Relaxed structures from a DFT study of W at the Σ5 (310)[001] symmetric tilt grain boundary in fcc Rh

They can include metastable forms and reference structures, such as a clean host or a free molecule. Learned potentials proposed many of the starting structures, and made any amorphous part.

A bicrystal and its third vector (Rh151W), relaxed in r2SCAN:
152
Lattice="7.6012 6.0093 -0.0005 -7.6012 6.0093 -0.0004 -0.0001 -0.0018 23.5551" pbc="T T T"
Rh -1.903 2.795 0.585
Rh 1.902 2.792 0.584
Rh -1.906 8.801 0.584
Rh 1.899 8.804 0.584
Rh -0.003 0.892 0.984
Rh -3.803 6.895 0.989
Rh -0.001 6.901 0.984
Rh 3.798 6.905 0.996
Rh -5.702 5.112 1.774
Rh -1.904 5.112 1.774
Rh 1.896 5.11 1.769
Rh 5.702 5.11 1.769
Rh -3.803 3.303 2.268
Rh 0 3.307 2.262
Rh 3.799 3.299 2.275
Rh -0.004 9.316 2.262
Rh -1.894 1.508 2.856
Rh 1.895 1.506 2.857
Rh -1.899 7.515 2.857
Rh 1.89 7.517 2.855
Rh -3.803 5.702 3.491
Rh 0 5.695 3.489
Rh 3.799 5.716 3.463
Rh -0.004 11.704 3.489
Rh -1.903 3.897 4.114
Rh 1.9 3.897 4.117
Rh -1.904 9.906 4.117
Rh 1.899 9.906 4.113
Rh -0.015 2.101 4.673
Rh -3.803 8.11 4.689
Rh 0.011 8.11 4.673
Rh 3.799 8.105 4.69
Rh -5.702 6.324 5.268
Rh -1.903 6.324 5.268
Rh 1.901 6.318 5.267
Rh 5.697 6.318 5.267
Rh -3.803 4.493 5.882
Rh -0.001 4.517 5.893
Rh 3.799 4.491 5.903
Rh -0.003 10.526 5.893
Rh -1.898 2.697 6.514
Rh 1.911 2.709 6.521
Rh -1.915 8.718 6.521
Rh 1.894 8.706 6.513
Rh 0.016 0.926 7.084
Rh -3.803 6.937 7.099
Rh -0.02 6.935 7.084
Rh 3.799 6.922 7.085
Rh -5.707 5.131 7.665
Rh -1.899 5.131 7.665
Rh 1.921 5.111 7.667
Rh 5.676 5.111 7.667
Rh -3.803 3.323 8.293
Rh -0.005 3.326 8.289
Rh 0.001 9.335 8.289
W 3.799 3.321 8.366
Rh -1.905 1.508 8.924
Rh 1.913 1.526 8.915
Rh -1.917 7.535 8.915
Rh 1.901 7.518 8.924
Rh -3.803 5.716 9.518
Rh 0.017 5.72 9.515
Rh 3.799 5.713 9.497
Rh -0.021 11.729 9.515
Rh -1.896 3.919 10.007
Rh 1.882 3.92 10.022
Rh -1.885 9.929 10.022
Rh 1.892 9.929 10.006
Rh -0.006 2.116 10.779
Rh -3.803 8.145 10.76
Rh 0.002 8.125 10.779
Rh 3.799 8.192 10.816
Rh -5.711 6.229 11.194
Rh -1.894 6.229 11.195
Rh 1.908 6.247 11.199
Rh 5.69 6.247 11.199
Rh -1.895 3.216 12.366
Rh 1.898 3.199 12.375
Rh -1.902 9.208 12.375
Rh 1.892 9.225 12.366
Rh -3.802 5.113 12.759
Rh 0.007 5.109 12.768
Rh 3.799 5.11 12.778
Rh -0.011 11.118 12.768
Rh -5.703 6.896 13.55
Rh -1.902 6.896 13.551
Rh 1.901 6.904 13.554
Rh 5.696 6.904 13.554
Rh 3.799 8.71 14.048
Rh -0.004 2.699 14.054
Rh -3.803 8.708 14.057
Rh 0 8.708 14.054
Rh -1.901 4.496 14.635
Rh 1.899 4.496 14.635
Rh -1.903 10.506 14.635
Rh 1.897 10.505 14.634
Rh -0.003 0.302 15.267
Rh -3.803 6.308 15.266
Rh -0.001 6.311 15.267
Rh 3.799 6.313 15.27
Rh -1.903 2.105 15.897
Rh 1.898 2.103 15.894
Rh -1.902 8.113 15.894
Rh 1.899 8.115 15.896
Rh -3.803 3.899 16.471
Rh -0.002 3.9 16.472
Rh 3.799 3.901 16.474
Rh -0.002 9.909 16.472
Rh -5.703 5.688 17.045
Rh -1.902 5.688 17.045
Rh 1.898 5.688 17.046
Rh 5.699 5.688 17.047
Rh -0.003 1.489 17.669
Rh -3.803 7.498 17.668
Rh -0.002 7.498 17.669
Rh 3.799 7.499 17.671
Rh -1.903 3.299 18.294
Rh 1.898 3.299 18.293
Rh -1.902 9.308 18.293
Rh 1.899 9.309 18.293
Rh -3.803 5.088 18.866
Rh -0.002 5.088 18.866
Rh 3.798 5.087 18.867
Rh -0.002 11.097 18.866
Rh -5.703 6.883 19.443
Rh -1.903 6.883 19.444
Rh 1.898 6.883 19.444
Rh 5.699 6.883 19.444
Rh -0.003 2.675 20.071
Rh -3.803 8.686 20.069
Rh -0.002 8.685 20.071
Rh 3.798 8.687 20.071
Rh -1.902 4.492 20.702
Rh 1.897 4.491 20.701
Rh -1.901 10.501 20.701
Rh 1.898 10.501 20.701
Rh -0.002 0.278 21.288
Rh -3.803 6.287 21.287
Rh -0.003 6.288 21.288
Rh 3.798 6.288 21.287
Rh -1.903 2.087 21.789
Rh 1.899 2.086 21.788
Rh -1.904 8.095 21.788
Rh 1.899 8.096 21.788
Rh -3.803 3.875 22.559
Rh -0.003 3.876 22.562
Rh 3.798 3.879 22.558
Rh -0.002 9.886 22.562
Rh -5.703 5.78 22.973
Rh -1.903 5.78 22.973
Rh 1.898 5.781 22.971
Rh 5.699 5.781 22.971

A bicrystal and its third vector (Rh37W), relaxed in r2SCAN:
38
Lattice="3.8006 0 0 0 6.0093 -0.0036 0.0002 -0.0139 23.589" pbc="T T T"
Rh 1.899 2.814 0.581
Rh 3.799 0.914 0.975
Rh 1.899 5.135 1.77
Rh 3.799 3.331 2.258
Rh 1.899 1.532 2.863
Rh 3.799 5.729 3.473
Rh 1.899 3.92 4.118
Rh 3.799 2.112 4.657
Rh 1.899 0.326 5.278
Rh 3.799 4.502 5.906
Rh 1.899 2.732 6.532
Rh 3.799 0.978 7.098
Rh 1.899 5.125 7.676
W 3.799 3.343 8.362
Rh 1.899 1.564 8.917
Rh 3.799 5.719 9.532
Rh 1.899 3.956 10.046
Rh 3.799 2.19 10.772
Rh 1.899 0.271 11.22
Rh 1.899 3.161 12.408
Rh 3.799 5.06 12.782
Rh 1.899 0.845 13.586
Rh 3.799 2.655 14.087
Rh 1.899 4.455 14.655
Rh 3.799 0.256 15.297
Rh 1.899 2.061 15.925
Rh 3.8 3.858 16.502
Rh 1.899 5.646 17.075
Rh 3.8 1.447 17.698
Rh 1.899 3.257 18.323
Rh 3.8 5.047 18.894
Rh 1.899 0.833 19.474
Rh 3.8 2.635 20.1
Rh 1.899 4.45 20.729
Rh 3.8 0.237 21.316
Rh 1.899 2.045 21.823
Rh 3.8 3.837 22.58
Rh 1.899 5.739 23.001
